Relaxed structures: P-3m1 PdTe2(0001) on I4/mmm SnF4(001)

6 cells of PdTe2(0001) on 5 of SnF4(001), with [11-20] along [100]; the film is strained by +0.2% and −3.6% in the plane and +2.4% along its normal. The learned potential PET-MAD placed the film on the substrate, for up to three pairs of terminations. DFT then relaxed up to 6 Å on each side of the interface, with the rest of the substrate held and the rest of the film rigid, and the same atoms of each slab alone.

The interface (100 F, 18 Pd, 25 Sn and 36 Te atoms), relaxed in r2SCAN+rVV10:
179
Lattice="4.0647 0 0 0 20.3235 0 0 0 50.4" pbc="T T F"
F 4.053 0 7.619
F 4.053 4.065 7.619
F 4.053 8.13 7.619
F 4.053 12.194 7.619
F 4.053 16.259 7.619
F 4.063 2.03 9.481
F 2.028 4.061 9.482
Sn 4.061 4.061 9.496
F 4.063 6.095 9.481
F 2.028 8.126 9.482
Sn 4.061 8.126 9.496
F 4.063 10.159 9.481
F 2.028 12.191 9.482
Sn 4.061 12.19 9.496
F 4.063 14.224 9.481
F 2.028 16.255 9.482
Sn 4.061 16.255 9.496
F 4.063 18.288 9.481
F 2.028 20.32 9.482
Sn 4.061 20.32 9.496
F 4.061 0.003 11.387
F 4.061 4.067 11.387
F 4.061 8.132 11.387
F 4.061 12.197 11.387
F 4.061 16.261 11.387
F 2.03 2.034 11.52
F 2.03 6.099 11.52
F 2.03 10.163 11.52
F 2.03 14.228 11.52
F 2.03 18.293 11.52
F 2.032 0 13.411
F 0 2.032 13.411
Sn 2.032 2.032 13.411
F 2.032 4.065 13.411
F 0 6.097 13.411
Sn 2.032 6.097 13.411
F 2.032 8.129 13.411
F 0 10.162 13.411
Sn 2.032 10.162 13.411
F 2.032 12.194 13.411
F 0 14.226 13.411
Sn 2.032 14.226 13.411
F 2.032 16.259 13.411
F 0 18.291 13.411
Sn 2.032 18.291 13.411
F 0 0 15.314
F 2.032 2.032 15.311
F 0 4.065 15.314
F 2.032 6.097 15.311
F 0 8.129 15.314
F 2.032 10.162 15.311
F 0 12.194 15.314
F 2.032 14.226 15.311
F 0 16.259 15.314
F 2.032 18.291 15.311
Sn 0 0 17.214
F 2.032 0 17.214
F 0 2.032 17.214
Sn 0 4.065 17.214
F 2.032 4.065 17.214
F 0 6.097 17.214
Sn 0 8.129 17.214
F 2.032 8.129 17.214
F 0 10.162 17.214
Sn 0 12.194 17.214
F 2.032 12.194 17.214
F 0 14.226 17.214
Sn 0 16.259 17.214
F 2.032 16.259 17.214
F 0 18.291 17.214
F 0 0 19.114
F 2.032 2.032 19.117
F 0 4.065 19.114
F 2.032 6.097 19.117
F 0 8.129 19.114
F 2.032 10.162 19.117
F 0 12.194 19.114
F 2.032 14.226 19.117
F 0 16.259 19.114
F 2.032 18.291 19.117
F 2.032 0 21.017
F 0 2.032 21.017
Sn 2.032 2.032 21.017
F 2.032 4.065 21.017
F 0 6.097 21.017
Sn 2.032 6.097 21.017
F 2.032 8.129 21.017
F 0 10.162 21.017
Sn 2.032 10.162 21.017
F 2.032 12.194 21.017
F 0 14.226 21.017
Sn 2.032 14.226 21.017
F 2.032 16.259 21.017
F 0 18.291 21.017
Sn 2.032 18.291 21.017
F 2.033 2.025 22.919
F 4.062 4.063 22.861
F 2.032 6.1 22.918
F 2.032 10.157 22.919
F 4.064 12.153 22.92
F 2.032 14.225 22.916
F 4.063 16.302 22.924
F 2.032 18.293 22.919
F 4.064 8.16 22.967
F 4.064 20.292 22.965
Sn 4.062 4.066 24.747
F 2.03 4.063 24.838
Sn 4.064 12.199 24.806
F 4.064 14.226 24.793
Sn 4.063 16.254 24.81
F 4.063 2.028 24.872
F 4.064 6.103 24.873
F 2.032 8.142 24.934
Sn 4.064 8.134 24.856
F 2.031 12.174 24.893
F 2.031 16.283 24.897
F 2.031 20.309 24.929
Sn 4.064 20.319 24.852
F 4.064 10.172 24.976
F 4.064 18.281 24.985
F 4.062 4.07 26.644
F 0.001 0.034 26.748
F 4.063 12.315 26.699
F 4.063 16.12 26.702
F 0.001 8.106 26.753
Te 2.041 14.194 29.306
Te 2.04 0.654 29.424
Te 2.04 7.378 29.405
Te 0.008 10.767 29.374
Te 0.009 17.637 29.375
Te 0.009 4.004 29.515
Pd 0.009 13.096 30.726
Pd 2.042 16.484 30.743
Pd 0.008 6.324 30.843
Pd 2.041 9.695 30.789
Pd 0.008 19.878 30.827
Pd 2.041 2.916 30.891
Te 2.042 12.01 32.121
Te 0.01 15.376 32.112
Te 0.009 1.814 32.25
Te 2.041 5.232 32.227
Te 0.009 8.628 32.185
Te 2.042 18.747 32.175
Te 2.037 0.726 34.646
Te 0.005 4.113 34.646
Te 2.037 7.5 34.646
Te 0.005 10.887 34.646
Te 2.037 14.275 34.646
Te 0.005 17.662 34.646
Pd 2.038 3.014 36.056
Pd 0.006 6.401 36.056
Pd 2.038 9.788 36.056
Pd 0.006 13.175 36.056
Pd 2.038 16.563 36.056
Pd 0.006 19.95 36.056
Te 0.009 1.914 37.466
Te 2.042 5.301 37.466
Te 0.009 8.688 37.466
Te 2.042 12.075 37.466
Te 0.009 15.463 37.466
Te 2.042 18.85 37.466
Te 2.036 0.825 39.957
Te 0.004 4.212 39.957
Te 2.036 7.599 39.957
Te 0.004 10.987 39.957
Te 2.036 14.374 39.957
Te 0.004 17.761 39.957
Pd 2.038 3.118 41.343
Pd 0.006 6.505 41.343
Pd 2.038 9.892 41.343
Pd 0.006 13.279 41.343
Pd 2.038 16.666 41.343
Pd 0.006 20.054 41.343
Te 0.008 2.023 42.756
Te 2.04 5.411 42.756
Te 0.008 8.798 42.756
Te 2.04 12.185 42.756
Te 0.008 15.573 42.756
Te 2.04 18.96 42.756

The strained slab of P-3m1 PdTe2(0001) alone (18 Pd and 36 Te atoms), relaxed in r2SCAN+rVV10:
54
Lattice="4.0647 0 0 0 20.3235 0 0 0 26.88" pbc="T T F"
Te 2.04 0.638 6.739
Te 0.007 4.025 6.74
Te 2.04 7.412 6.74
Te 0.007 10.799 6.741
Te 2.039 14.186 6.741
Te 0.007 17.572 6.741
Pd 2.04 2.93 8.152
Pd 0.008 6.317 8.152
Pd 2.039 9.703 8.153
Pd 0.007 13.091 8.153
Pd 2.039 16.478 8.153
Pd 0.007 19.865 8.152
Te 0.007 1.834 9.534
Te 2.039 5.221 9.535
Te 0.007 8.608 9.535
Te 2.039 11.995 9.535
Te 0.007 15.383 9.536
Te 2.039 18.769 9.533
Te 2.04 0.757 12.03
Te 0.008 4.144 12.03
Te 2.04 7.532 12.03
Te 0.008 10.919 12.03
Te 2.04 14.306 12.03
Te 0.008 17.693 12.03
Pd 2.042 3.045 13.44
Pd 0.009 6.432 13.44
Pd 2.042 9.819 13.44
Pd 0.009 13.207 13.44
Pd 2.042 16.594 13.44
Pd 0.009 19.981 13.44
Te 0.012 1.945 14.85
Te 2.045 5.332 14.85
Te 0.012 8.72 14.85
Te 2.045 12.107 14.85
Te 0.012 15.494 14.85
Te 2.045 18.881 14.85
Te 2.039 0.856 17.342
Te 0.007 4.244 17.342
Te 2.039 7.631 17.342
Te 0.007 11.018 17.342
Te 2.039 14.405 17.342
Te 0.007 17.793 17.342
Pd 2.041 3.149 18.728
Pd 0.009 6.536 18.728
Pd 2.041 9.923 18.728
Pd 0.009 13.311 18.728
Pd 2.041 16.698 18.728
Pd 0.009 20.085 18.728
Te 0.011 2.055 20.141
Te 2.043 5.442 20.141
Te 0.011 8.829 20.141
Te 2.043 12.217 20.141
Te 0.011 15.604 20.141
Te 2.043 18.991 20.141
